Relaxed point defects in WN4Ge2 (P63/mmc)

Each is one defect in a periodic cell, named by the atoms that it adds and removes. Nearby atoms may have rearranged, and its site needn't be the most stable one. Unless it was free, the lattice is the bulk crystal's, which may come from another functional.

N in place of one Ge atom (Ge35N73W18, charge -2, atomic moments summing to 0.8 μB), loosely relaxed in r2SCAN+rVV10:
126
Lattice="8.9891 0 0 4.4946 7.7848 0 0 0 20.1341" pbc="T T T"
N 1.835 0.773 0.993
N 8.993 3.414 1.259
N 3.026 3.497 1.349
N 4.643 0.887 1.379
N 6.018 3.48 1.368
N 4.493 6.088 1.36
N 7.452 6.076 1.43
N 10.494 6.053 1.358
N 7.715 0.925 1.755
Ge 3.066 1.752 1.87
Ge 10.413 4.249 1.888
Ge 7.59 4.298 1.895
Ge 4.524 4.353 1.94
Ge 8.983 6.921 1.932
Ge 5.948 7.046 1.946
Ge 6.1 1.785 2.025
Ge 11.972 6.885 1.996
N 8.867 1.128 2.509
N 8.821 1.636 3.805
N 2.921 1.676 3.761
N 4.448 4.303 3.818
N 7.439 4.289 3.815
N 10.437 4.289 3.803
N 5.928 6.923 3.826
N 8.951 6.892 3.823
N 5.918 1.708 3.868
N 11.926 6.856 3.868
W 10.41 2.544 4.987
W 4.419 2.56 5.025
W 7.405 2.571 5.042
W 8.932 5.146 5.02
W 11.919 5.137 5.041
W 5.945 5.162 5.022
W 7.433 7.75 5.021
W 10.423 7.741 5.056
W 13.409 7.724 5.079
N 2.92 1.697 6.223
N 8.922 1.699 6.239
N 4.443 4.288 6.245
N 10.421 4.265 6.234
N 8.925 6.879 6.25
N 5.916 1.701 6.265
N 7.435 4.302 6.251
N 5.948 6.884 6.258
N 11.913 6.86 6.279
Ge 2.949 1.706 8.087
Ge 5.944 1.708 8.121
Ge 8.942 1.707 8.101
Ge 4.452 4.3 8.104
Ge 7.447 4.303 8.111
Ge 10.44 4.296 8.094
Ge 5.952 6.893 8.118
Ge 8.943 6.893 8.109
Ge 11.939 6.89 8.134
N 1.453 0.845 8.713
N 4.441 0.84 8.714
N 7.447 0.842 8.722
N 2.952 3.434 8.705
N 5.949 3.44 8.727
N 8.945 3.435 8.718
N 4.455 6.027 8.728
N 7.449 6.03 8.732
N 10.436 6.02 8.725
N 3.013 1.743 11.366
N 6.001 1.738 11.382
N 8.991 1.744 11.367
N 4.502 4.333 11.384
N 7.501 4.333 11.387
N 10.495 4.332 11.39
N 6.002 6.921 11.366
N 8.997 6.929 11.389
N 11.993 6.929 11.387
Ge 1.507 0.875 11.963
Ge 4.502 0.875 12.007
Ge 7.501 0.876 12.006
Ge 3.006 3.467 12.008
Ge 6.002 3.468 12.001
Ge 8.998 3.467 12.012
Ge 4.505 6.063 12.004
Ge 7.499 6.064 12.009
Ge 10.495 6.063 12.007
N 1.527 0.889 13.814
N 4.52 0.889 13.862
N 7.522 0.892 13.861
N 3.022 3.481 13.862
N 6.021 3.482 13.86
N 9.015 3.48 13.868
N 4.526 6.079 13.859
N 7.515 6.077 13.864
N 10.512 6.078 13.864
W 0.065 0.045 15.068
W 2.994 0.046 15.074
W 6.026 0.022 15.077
W 1.527 2.582 15.076
W 4.524 2.62 15.074
W 7.525 2.622 15.08
W 3.024 5.221 15.075
W 6.023 5.216 15.077
W 9.023 5.215 15.086
N 1.529 0.887 16.248
N 4.515 0.891 16.287
N 7.54 0.889 16.283
N 3.021 3.477 16.279
N 6.021 3.482 16.29
N 9.025 3.469 16.306
N 4.529 6.093 16.284
N 7.512 6.091 16.288
N 10.52 6.084 16.299
Ge 4.512 0.889 18.146
Ge 7.568 0.884 18.137
Ge 3.018 3.469 18.132
Ge 4.533 6.099 18.142
Ge 7.505 6.096 18.148
Ge 9.038 3.449 18.185
Ge 6.027 3.479 18.167
Ge 10.513 6.079 18.171
N 6.044 1.734 18.738
N 4.518 4.354 18.729
N 7.529 4.352 18.735
N 9.022 1.74 18.809
N 3.066 1.781 18.784
N 10.528 4.346 18.759
N 6.016 6.911 18.794
N 9.009 6.947 18.767
N 12.017 6.947 18.771
Ge 1.566 0.88 19.32

W in place of one N atom (Ge36N71W19, charge +1, atomic moments summing to 3.6 μB), loosely relaxed in r2SCAN+rVV10:
126
Lattice="8.9891 0 0 4.4946 7.7848 0 0 0 20.1341" pbc="T T T"
N 1.42 0.905 1.403
N 4.493 0.856 1.381
N 7.564 0.902 1.403
N 8.99 3.364 1.403
N 2.995 3.453 1.36
N 5.994 3.453 1.36
N 10.484 6.05 1.382
N 4.495 6.051 1.36
N 7.493 6.051 1.381
Ge 3.001 1.734 1.987
Ge 5.987 1.733 1.986
Ge 4.495 4.319 1.969
Ge 7.479 4.318 1.985
Ge 10.499 4.318 1.987
Ge 5.986 6.905 1.985
Ge 8.989 6.914 2
Ge 11.991 6.905 1.985
Ge 8.986 1.722 2.298
N 4.486 4.31 3.843
N 2.966 1.712 3.859
N 6.003 1.712 3.858
N 7.494 4.293 3.857
N 10.465 4.292 3.858
N 5.976 6.923 3.858
N 8.979 6.904 3.864
N 11.984 6.922 3.858
N 8.978 1.712 4.04
W 1.503 2.586 5.131
W 4.483 2.577 5.066
W 7.461 2.586 5.131
W 5.984 5.174 5.065
W 8.978 5.171 5.078
W 11.973 5.172 5.066
W 4.482 7.745 5.131
W 7.479 7.767 5.078
W 10.476 7.767 5.078
N 3.004 1.714 6.298
N 5.965 1.713 6.298
N 4.486 4.31 6.271
N 7.474 4.325 6.298
N 10.486 4.324 6.298
N 5.994 6.889 6.299
N 8.979 6.904 6.287
N 11.966 6.889 6.298
N 8.979 1.713 6.351
Ge 4.495 4.318 8.142
Ge 3.001 1.721 8.17
Ge 5.99 1.721 8.17
Ge 8.99 1.723 8.211
Ge 7.491 4.322 8.17
Ge 10.488 4.322 8.17
Ge 5.997 6.91 8.17
Ge 8.99 6.913 8.159
Ge 11.982 6.91 8.17
N 3.001 3.455 8.75
N 5.99 3.455 8.749
N 4.495 6.044 8.75
N 1.508 0.853 8.772
N 4.495 0.854 8.766
N 7.483 0.853 8.771
N 8.99 3.463 8.772
N 7.495 6.05 8.766
N 10.484 6.05 8.766
N 2.998 1.736 11.349
N 5.995 1.735 11.35
N 8.991 1.733 11.344
N 7.491 4.327 11.349
N 10.49 4.327 11.349
N 5.993 6.923 11.349
N 8.991 6.923 11.349
N 11.989 6.923 11.35
N 4.497 4.329 11.352
Ge 7.493 6.058 11.95
Ge 1.5 0.868 11.952
Ge 4.496 0.869 11.95
Ge 7.493 0.868 11.953
Ge 2.999 3.464 11.957
Ge 5.994 3.464 11.958
Ge 8.991 3.463 11.952
Ge 4.497 6.058 11.958
Ge 10.489 6.058 11.95
N 1.509 0.88 13.817
N 4.508 0.879 13.816
N 7.506 0.879 13.819
N 3.011 3.474 13.823
N 6.004 3.474 13.824
N 9.002 3.47 13.818
N 4.507 6.067 13.823
N 7.502 6.067 13.815
N 10.502 6.067 13.816
W 0.017 0.017 15.026
W 3.011 0.018 15.019
W 6.013 0.018 15.02
W 1.517 2.613 15.025
W 4.512 2.612 15.028
W 7.508 2.612 15.027
W 3.014 5.207 15.028
W 6.01 5.207 15.028
W 9.007 5.204 15.019
N 1.509 0.881 16.223
N 4.507 0.871 16.212
N 7.507 0.88 16.228
N 3.011 3.474 16.233
N 6.005 3.473 16.233
N 9.003 3.469 16.224
N 4.507 6.068 16.232
N 7.511 6.072 16.212
N 10.494 6.071 16.213
Ge 1.468 0.896 18.106
Ge 4.5 0.866 18.087
Ge 7.531 0.893 18.118
Ge 8.997 3.421 18.109
Ge 3.002 3.467 18.124
Ge 6.005 3.466 18.123
Ge 4.502 6.069 18.123
Ge 7.503 6.065 18.087
Ge 10.488 6.063 18.088
N 3.034 1.731 18.694
N 5.965 1.73 18.695
N 4.504 4.335 18.719
N 7.492 4.363 18.685
N 10.503 4.362 18.693
N 6.023 6.907 18.685
N 8.995 6.926 18.701
N 11.968 6.901 18.694
W 9.003 1.739 19.803

W in place of one N atom (Ge36N71W19, charge +3), loosely relaxed in r2SCAN+rVV10:
126
Lattice="8.9891 0 0 4.4946 7.7848 0 0 0 20.1341" pbc="T T T"
N 7.598 0.91 1.312
N 8.998 3.349 1.334
N 3 3.447 1.336
N 6.002 3.454 1.33
N 4.506 6.044 1.331
N 1.42 0.901 1.352
N 4.504 0.851 1.359
N 7.504 6.049 1.36
N 10.492 6.05 1.359
Ge 6 1.734 1.95
Ge 4.502 4.314 1.947
Ge 3.012 1.731 1.967
Ge 7.484 4.316 1.962
Ge 10.509 4.317 1.965
Ge 5.993 6.894 1.969
Ge 8.998 6.912 1.989
Ge 12.006 6.901 1.953
Ge 8.992 1.718 2.289
N 2.964 1.705 3.837
N 6.026 1.706 3.827
N 4.493 4.308 3.82
N 7.512 4.287 3.836
N 10.461 4.284 3.836
N 5.984 6.931 3.839
N 8.986 6.903 3.849
N 11.994 6.936 3.829
N 8.985 1.714 4.031
W 4.49 2.573 5.037
W 2.988 5.172 5.036
W 5.99 5.171 5.038
W 1.508 2.584 5.115
W 7.469 2.586 5.115
W 8.984 5.17 5.059
W 4.489 7.746 5.114
W 7.485 7.766 5.06
W 10.483 7.766 5.054
N 4.492 4.308 6.24
N 3.014 1.714 6.274
N 5.97 1.713 6.271
N 8.986 1.712 6.337
N 7.479 4.326 6.276
N 10.495 4.325 6.273
N 6.001 6.886 6.276
N 8.988 6.904 6.265
N 11.973 6.886 6.271
Ge 4.5 4.319 8.12
Ge 8.995 6.914 8.146
Ge 3.007 1.722 8.155
Ge 5.995 1.722 8.152
Ge 8.995 1.724 8.202
Ge 7.497 4.323 8.156
Ge 10.494 4.323 8.155
Ge 6.003 6.911 8.156
Ge 11.988 6.911 8.152
N 3.007 3.457 8.734
N 5.994 3.456 8.732
N 4.5 6.044 8.732
N 1.515 0.853 8.761
N 4.501 0.855 8.752
N 7.486 0.853 8.757
N 8.995 3.465 8.76
N 7.501 6.051 8.754
N 10.491 6.051 8.752
N 2.993 1.735 11.374
N 5.991 1.735 11.378
N 8.984 1.734 11.376
N 4.492 4.33 11.373
N 7.487 4.329 11.374
N 10.483 4.33 11.375
N 5.988 6.924 11.374
N 8.986 6.924 11.372
N 11.982 6.925 11.379
Ge 1.495 0.869 11.965
Ge 4.491 0.869 11.964
Ge 7.486 0.87 11.973
Ge 2.993 3.466 11.964
Ge 5.989 3.466 11.968
Ge 8.985 3.466 11.968
Ge 4.491 6.059 11.968
Ge 7.488 6.06 11.962
Ge 10.483 6.06 11.966
N 1.502 0.879 13.847
N 4.504 0.876 13.846
N 3.003 3.475 13.844
N 5.999 3.474 13.849
N 4.499 6.07 13.848
N 7.498 6.069 13.845
N 10.491 6.073 13.848
N 7.497 0.88 13.858
N 8.993 3.474 13.85
W 0.011 0.02 15.048
W 3.008 0.021 15.043
W 1.512 2.617 15.041
W 4.507 2.613 15.042
W 6.006 5.211 15.044
W 9 5.207 15.049
W 11.996 5.212 15.043
W 6.01 0.023 15.053
W 7.502 2.614 15.051
N 1.498 0.885 16.239
N 4.498 0.879 16.233
N 3.003 3.475 16.237
N 5.995 3.475 16.243
N 8.996 3.461 16.248
N 4.499 6.068 16.241
N 7.495 6.07 16.234
N 10.492 6.069 16.235
N 7.51 0.888 16.268
Ge 1.485 0.874 18.111
Ge 4.487 0.866 18.113
Ge 8.975 3.447 18.131
Ge 3.001 3.474 18.119
Ge 5.982 3.467 18.129
Ge 4.484 6.059 18.125
Ge 7.488 6.064 18.116
Ge 10.475 6.062 18.115
Ge 7.509 0.892 18.177
N 3.013 1.747 18.717
N 5.952 1.742 18.724
N 4.49 4.335 18.732
N 10.498 4.345 18.714
N 7.467 4.352 18.715
N 5.992 6.905 18.712
N 8.98 6.926 18.721
N 11.966 6.9 18.722
W 9.049 1.732 19.881

W in place of one N atom (Ge36N71W19, charge -1), loosely relaxed in r2SCAN+rVV10:
126
Lattice="8.9891 0 0 4.4946 7.7848 0 0 0 20.1341" pbc="T T T"
N 1.284 1.098 0.599
N 7.653 0.981 1.307
N 4.557 0.909 1.423
N 3.075 3.486 1.393
N 6.074 3.491 1.397
N 4.568 6.049 1.368
N 7.519 6.096 1.436
N 10.53 6.081 1.409
N 9.041 3.38 1.479
Ge 12.074 6.957 1.926
Ge 2.944 1.714 1.981
Ge 6.079 1.765 1.998
Ge 4.562 4.344 2
Ge 10.567 4.334 2.006
Ge 7.547 4.36 2.048
Ge 9.027 6.962 2.013
Ge 6.007 7.069 2
Ge 9.347 1.513 2.245
N 12.06 6.962 3.84
N 3.083 1.749 3.918
N 6.087 1.734 3.876
N 4.569 4.329 3.877
N 7.561 4.32 3.905
N 10.538 4.316 3.879
N 6.059 6.892 3.924
N 9.046 6.928 3.888
N 9.049 1.733 4.008
W 3.059 0.005 5.111
W 6.059 0.003 5.086
W 1.581 2.6 5.14
W 4.563 2.596 5.1
W 7.553 2.601 5.134
W 3.057 5.199 5.074
W 6.06 5.191 5.114
W 9.053 5.194 5.103
W 4.563 7.768 5.139
N 3.077 1.737 6.335
N 6.053 1.725 6.316
N 4.547 4.332 6.304
N 7.557 4.334 6.331
N 10.561 4.344 6.315
N 6.064 6.912 6.34
N 9.058 6.924 6.312
N 12.038 6.913 6.305
N 9.058 1.731 6.358
Ge 3.054 1.736 8.193
Ge 6.046 1.733 8.175
Ge 9.046 1.735 8.21
Ge 4.545 4.333 8.162
Ge 7.546 4.334 8.189
Ge 10.543 4.335 8.176
Ge 6.049 6.926 8.197
Ge 9.044 6.927 8.172
Ge 12.037 6.925 8.168
N 1.558 0.87 8.808
N 4.552 0.868 8.792
N 7.539 0.865 8.786
N 3.051 3.47 8.787
N 6.041 3.466 8.773
N 9.047 3.472 8.797
N 4.543 6.059 8.779
N 7.551 6.063 8.797
N 10.54 6.063 8.784
N 7.444 4.312 11.348
N 2.958 1.713 11.368
N 5.953 1.713 11.368
N 8.946 1.709 11.353
N 4.455 4.314 11.359
N 10.452 4.314 11.356
N 5.947 6.905 11.353
N 8.95 6.906 11.364
N 11.948 6.906 11.362
Ge 8.947 3.446 11.941
Ge 1.456 0.848 11.966
Ge 4.455 0.848 11.981
Ge 7.45 0.848 11.977
Ge 2.958 3.446 11.963
Ge 5.95 3.446 11.965
Ge 4.453 6.041 11.977
Ge 7.447 6.042 11.957
Ge 10.449 6.042 11.966
N 1.443 0.847 13.827
N 4.45 0.847 13.838
N 7.44 0.844 13.839
N 2.954 3.447 13.821
N 5.932 3.446 13.823
N 8.934 3.448 13.793
N 4.441 6.047 13.836
N 7.427 6.057 13.815
N 10.447 6.056 13.826
W 4.443 2.581 15.043
W 7.429 2.577 15.02
W 10.442 2.579 15.013
W 5.939 5.181 15.04
W 8.936 5.198 15.001
W 11.932 5.177 15.044
W 7.43 7.78 15.047
W 10.448 7.771 15.063
W 13.432 7.779 15.059
N 8.935 3.468 16.142
N 4.445 0.84 16.244
N 2.929 3.448 16.247
N 5.937 3.445 16.249
N 7.443 6.043 16.236
N 1.425 0.874 16.276
N 7.457 0.865 16.301
N 4.435 6.036 16.257
N 10.419 6.012 16.267
Ge 8.807 3.442 17.922
Ge 4.437 0.818 18.106
Ge 2.909 3.403 18.121
Ge 5.884 3.428 18.125
Ge 4.405 6.032 18.135
Ge 7.388 6.07 18.105
Ge 1.336 0.896 18.2
Ge 7.491 0.862 18.237
Ge 10.385 5.982 18.153
N 2.962 1.681 18.674
N 5.893 1.703 18.725
N 10.347 4.209 18.744
N 4.391 4.298 18.725
N 7.368 4.348 18.681
N 11.87 6.844 18.732
N 5.906 6.898 18.687
N 8.905 6.88 18.735
W 8.926 2.11 19.872

W in place of one N atom (Ge36N71W19, charge -3), loosely relaxed in r2SCAN+rVV10:
126
Lattice="8.9891 0 0 4.4946 7.7848 0 0 0 20.1341" pbc="T T T"
N 7.838 1.051 0.512
N 4.43 0.848 1.431
N 1.379 0.93 1.436
N 8.983 3.329 1.428
N 2.943 3.43 1.43
N 5.916 3.401 1.411
N 4.405 6.023 1.412
N 10.44 6.008 1.43
N 7.427 6.019 1.451
Ge 6.11 1.592 1.988
Ge 2.947 1.709 2.049
Ge 7.433 4.24 1.971
Ge 4.452 4.304 2
Ge 10.443 4.294 2.047
Ge 5.891 6.915 1.974
Ge 8.947 6.896 2.007
Ge 11.921 7.094 1.985
Ge 8.624 1.531 2.233
N 2.926 1.696 3.92
N 5.915 1.702 3.949
N 4.431 4.286 3.895
N 7.452 4.266 3.883
N 10.426 4.275 3.919
N 5.925 6.911 3.883
N 8.941 6.889 3.903
N 11.926 6.862 3.947
N 8.94 1.696 4.04
W 4.44 2.559 5.127
W 5.94 5.155 5.089
W 8.931 5.153 5.111
W 11.93 5.155 5.127
W 7.433 7.746 5.112
W 10.432 7.748 5.135
W 7.418 2.559 5.162
W 10.43 2.558 5.16
W 13.42 7.733 5.163
N 2.95 1.688 6.346
N 4.454 4.298 6.327
N 7.431 4.309 6.332
N 10.431 4.3 6.346
N 5.952 6.871 6.333
N 8.928 6.881 6.334
N 5.926 1.697 6.365
N 8.931 1.693 6.39
N 11.926 6.874 6.365
Ge 2.97 1.709 8.192
Ge 5.963 1.712 8.209
Ge 8.959 1.712 8.231
Ge 4.47 4.31 8.172
Ge 7.462 4.311 8.182
Ge 10.457 4.312 8.192
Ge 5.967 6.901 8.182
Ge 8.96 6.902 8.182
Ge 11.955 6.902 8.21
N 1.477 0.841 8.816
N 4.464 0.842 8.816
N 7.457 0.845 8.835
N 2.972 3.445 8.793
N 5.965 3.449 8.805
N 8.958 3.453 8.816
N 4.472 6.035 8.805
N 7.464 6.039 8.807
N 10.453 6.039 8.817
N 3.022 1.742 11.33
N 6.021 1.742 11.33
N 9.014 1.74 11.324
N 4.519 4.335 11.334
N 7.515 4.333 11.327
N 10.513 4.335 11.33
N 6.015 6.931 11.326
N 9.016 6.931 11.326
N 12.013 6.933 11.33
Ge 1.523 0.876 11.936
Ge 4.522 0.876 11.933
Ge 7.518 0.877 11.944
Ge 3.022 3.471 11.941
Ge 6.018 3.471 11.941
Ge 9.014 3.47 11.936
Ge 4.52 6.066 11.941
Ge 7.516 6.066 11.923
Ge 10.514 6.067 11.933
N 1.542 0.895 13.785
N 4.554 0.895 13.782
N 7.548 0.897 13.796
N 3.045 3.486 13.789
N 6.042 3.485 13.79
N 9.038 3.481 13.785
N 4.542 6.083 13.79
N 7.54 6.082 13.771
N 10.545 6.089 13.781
W 0.054 0.032 15.012
W 3.051 0.033 14.984
W 6.059 0.037 15.008
W 1.549 2.624 15.005
W 4.549 2.625 15.001
W 7.546 2.625 15.012
W 3.049 5.221 15.001
W 6.046 5.22 14.995
W 9.047 5.22 14.983
N 1.562 0.886 16.209
N 4.545 0.885 16.192
N 7.569 0.91 16.244
N 3.048 3.488 16.205
N 6.04 3.496 16.212
N 9.04 3.502 16.209
N 4.55 6.076 16.211
N 7.559 6.092 16.171
N 10.531 6.085 16.192
Ge 7.563 6.091 18.031
Ge 1.516 0.849 18.106
Ge 4.569 0.896 18.067
Ge 3.032 3.477 18.083
Ge 6.035 3.49 18.105
Ge 8.986 3.472 18.103
Ge 4.543 6.074 18.103
Ge 10.554 6.096 18.068
Ge 7.674 0.97 18.195
N 6.036 1.756 18.631
N 7.495 4.42 18.638
N 10.549 4.387 18.649
N 6.081 6.867 18.635
N 12.031 6.943 18.623
N 3.089 1.748 18.653
N 4.525 4.342 18.683
N 9.049 6.951 18.659
W 9.257 1.874 19.828

W in place of one N atom (Ge36N71W19, charge +2, atomic moments summing to 2.7 μB), loosely relaxed in r2SCAN+rVV10:
126
Lattice="8.9891 0 0 4.4946 7.7848 0 0 0 20.1341" pbc="T T T"
N 7.629 0.937 1.292
N 3.016 3.463 1.346
N 6.021 3.473 1.329
N 4.527 6.061 1.33
N 1.45 0.922 1.402
N 4.521 0.866 1.361
N 9.023 3.377 1.399
N 7.521 6.064 1.362
N 10.51 6.065 1.36
Ge 6.022 1.751 1.942
Ge 12.026 6.923 1.941
Ge 3.04 1.75 1.992
Ge 4.52 4.331 1.952
Ge 7.499 4.335 1.975
Ge 10.534 4.34 1.99
Ge 6.013 6.91 1.978
Ge 9.016 6.926 1.992
Ge 9.009 1.735 2.306
N 2.984 1.719 3.849
N 6.04 1.715 3.822
N 4.505 4.32 3.822
N 7.516 4.302 3.842
N 10.481 4.302 3.848
N 5.996 6.935 3.843
N 12.006 6.95 3.822
N 8.997 6.913 3.851
N 8.993 1.72 4.038
W 4.503 2.585 5.044
W 3.001 5.185 5.044
W 6.002 5.183 5.049
W 1.521 2.596 5.122
W 7.478 2.597 5.118
W 8.995 5.182 5.066
W 4.5 7.754 5.119
W 7.497 7.776 5.067
W 10.495 7.778 5.056
N 3.025 1.725 6.284
N 5.982 1.721 6.278
N 8.995 1.722 6.341
N 4.502 4.319 6.25
N 7.489 4.335 6.285
N 10.506 4.335 6.284
N 6.01 6.896 6.286
N 8.998 6.914 6.273
N 11.982 6.898 6.278
Ge 4.505 4.324 8.126
Ge 9.001 6.919 8.149
Ge 3.012 1.728 8.16
Ge 6 1.727 8.154
Ge 9 1.73 8.203
Ge 7.502 4.329 8.161
Ge 10.499 4.329 8.16
Ge 6.008 6.917 8.161
Ge 11.992 6.917 8.154
N 3.011 3.462 8.74
N 5.999 3.461 8.736
N 4.504 6.049 8.736
N 1.519 0.859 8.764
N 4.507 0.861 8.756
N 7.492 0.859 8.758
N 9.001 3.47 8.764
N 7.506 6.057 8.758
N 10.496 6.057 8.756
N 2.99 1.727 11.366
N 5.986 1.728 11.37
N 8.977 1.726 11.361
N 4.487 4.323 11.365
N 7.479 4.321 11.359
N 10.479 4.325 11.367
N 5.981 6.915 11.359
N 8.982 6.918 11.367
N 11.978 6.919 11.37
Ge 1.489 0.861 11.954
Ge 4.487 0.862 11.966
Ge 7.481 0.862 11.972
Ge 2.989 3.458 11.96
Ge 5.983 3.458 11.966
Ge 8.979 3.458 11.956
Ge 4.485 6.051 11.965
Ge 7.481 6.051 11.954
Ge 10.479 6.054 11.967
N 1.492 0.867 13.825
N 4.501 0.868 13.84
N 7.485 0.869 13.848
N 2.996 3.467 13.832
N 5.987 3.463 13.839
N 8.982 3.464 13.827
N 4.488 6.058 13.838
N 7.487 6.058 13.827
N 10.487 6.069 13.841
W 2.999 0.007 15.027
W 8.985 0.007 15.04
W 4.494 2.603 15.042
W 7.488 2.601 15.042
W 10.488 2.604 15.022
W 5.992 5.198 15.04
W 8.99 5.2 15.029
W 11.985 5.199 15.042
W 5.999 0.012 15.061
N 1.492 0.87 16.214
N 4.478 0.87 16.248
N 2.986 3.461 16.237
N 5.984 3.465 16.248
N 8.985 3.461 16.221
N 4.488 6.056 16.248
N 7.491 6.062 16.227
N 10.477 6.051 16.247
N 7.508 0.882 16.284
Ge 1.441 0.808 18.059
Ge 4.459 0.853 18.126
Ge 2.962 3.448 18.107
Ge 8.912 3.441 18.073
Ge 5.955 3.45 18.129
Ge 4.462 6.036 18.129
Ge 7.477 6.048 18.095
Ge 10.456 6.043 18.124
Ge 7.516 0.886 18.197
N 2.949 1.719 18.722
N 5.936 1.722 18.73
N 4.453 4.307 18.732
N 7.438 4.35 18.709
N 10.452 4.306 18.719
N 5.987 6.865 18.705
N 8.962 6.91 18.731
N 11.946 6.885 18.73
W 9.135 1.801 19.861

W in place of one N atom (Ge36N71W19, charge -2, atomic moments summing to 0.9 μB), loosely relaxed in r2SCAN+rVV10:
126
Lattice="8.9891 0 0 4.4946 7.7848 0 0 0 20.1341" pbc="T T T"
N 7.799 1.037 0.529
N 1.385 0.918 1.437
N 4.476 0.864 1.444
N 8.979 3.333 1.433
N 2.944 3.429 1.421
N 5.925 3.438 1.398
N 4.442 6.009 1.398
N 7.46 6.036 1.435
N 10.476 6.036 1.442
Ge 2.96 1.709 2.047
Ge 6.104 1.667 2.01
Ge 4.45 4.301 2.007
Ge 7.441 4.269 1.977
Ge 10.451 4.302 2.045
Ge 5.921 6.904 1.979
Ge 8.973 6.909 2.019
Ge 11.983 7.048 2.005
Ge 8.603 1.513 2.233
N 2.92 1.692 3.913
N 5.902 1.706 3.946
N 4.424 4.281 3.894
N 7.444 4.267 3.878
N 10.419 4.272 3.912
N 11.922 6.848 3.944
N 5.922 6.903 3.879
N 8.936 6.886 3.902
N 8.92 1.685 4.015
W 4.427 2.555 5.127
W 10.421 2.552 5.146
W 8.923 5.148 5.109
W 11.92 5.146 5.126
W 5.933 5.152 5.09
W 7.425 7.742 5.109
W 10.424 7.744 5.131
W 7.407 2.556 5.154
W 13.411 7.725 5.154
N 2.936 1.684 6.339
N 4.444 4.293 6.324
N 7.424 4.302 6.326
N 10.42 4.29 6.339
N 5.942 6.868 6.327
N 8.922 6.877 6.328
N 5.917 1.693 6.358
N 8.921 1.687 6.372
N 11.918 6.868 6.358
Ge 2.96 1.705 8.19
Ge 5.954 1.707 8.208
Ge 8.95 1.707 8.219
Ge 4.461 4.305 8.175
Ge 7.453 4.306 8.182
Ge 10.448 4.305 8.19
Ge 5.958 6.896 8.182
Ge 8.952 6.898 8.182
Ge 11.947 6.897 8.208
N 1.466 0.837 8.804
N 4.455 0.838 8.806
N 7.45 0.841 8.821
N 2.963 3.44 8.786
N 5.957 3.444 8.798
N 8.95 3.445 8.804
N 4.463 6.031 8.798
N 7.455 6.034 8.798
N 10.445 6.033 8.806
N 3.025 1.742 11.331
N 6.022 1.742 11.332
N 9.015 1.74 11.326
N 4.522 4.337 11.333
N 7.516 4.334 11.328
N 10.516 4.337 11.331
N 6.017 6.931 11.327
N 9.018 6.932 11.33
N 12.014 6.932 11.332
Ge 1.525 0.876 11.933
Ge 4.524 0.877 11.937
Ge 7.519 0.877 11.943
Ge 3.025 3.472 11.94
Ge 6.02 3.472 11.942
Ge 9.016 3.471 11.933
Ge 4.522 6.066 11.941
Ge 7.518 6.066 11.927
Ge 10.516 6.067 11.937
N 1.548 0.894 13.785
N 4.557 0.896 13.789
N 7.547 0.896 13.799
N 3.052 3.491 13.791
N 6.044 3.487 13.794
N 9.04 3.486 13.785
N 4.545 6.084 13.794
N 7.543 6.083 13.779
N 10.547 6.091 13.789
W 0.055 0.034 15.009
W 3.057 0.032 14.988
W 6.06 0.038 15.014
W 1.556 2.628 14.995
W 4.552 2.627 15.007
W 7.548 2.625 15.01
W 3.053 5.223 15.007
W 6.05 5.223 15.002
W 9.048 5.225 14.988
N 1.562 0.894 16.195
N 4.545 0.888 16.202
N 7.571 0.911 16.248
N 3.051 3.49 16.212
N 6.047 3.498 16.216
N 9.047 3.498 16.196
N 4.555 6.082 16.216
N 7.558 6.093 16.191
N 10.533 6.086 16.202
Ge 1.519 0.885 18.061
Ge 4.563 0.893 18.074
Ge 3.045 3.486 18.088
Ge 6.046 3.49 18.103
Ge 9.018 3.461 18.062
Ge 4.548 6.085 18.102
Ge 7.559 6.09 18.058
Ge 10.548 6.096 18.074
Ge 7.654 0.959 18.188
N 6.03 1.758 18.643
N 12.03 6.937 18.639
N 3.081 1.752 18.668
N 4.541 4.351 18.687
N 7.526 4.397 18.657
N 10.549 4.382 18.666
N 6.076 6.91 18.656
N 9.048 6.951 18.68
W 9.243 1.87 19.851
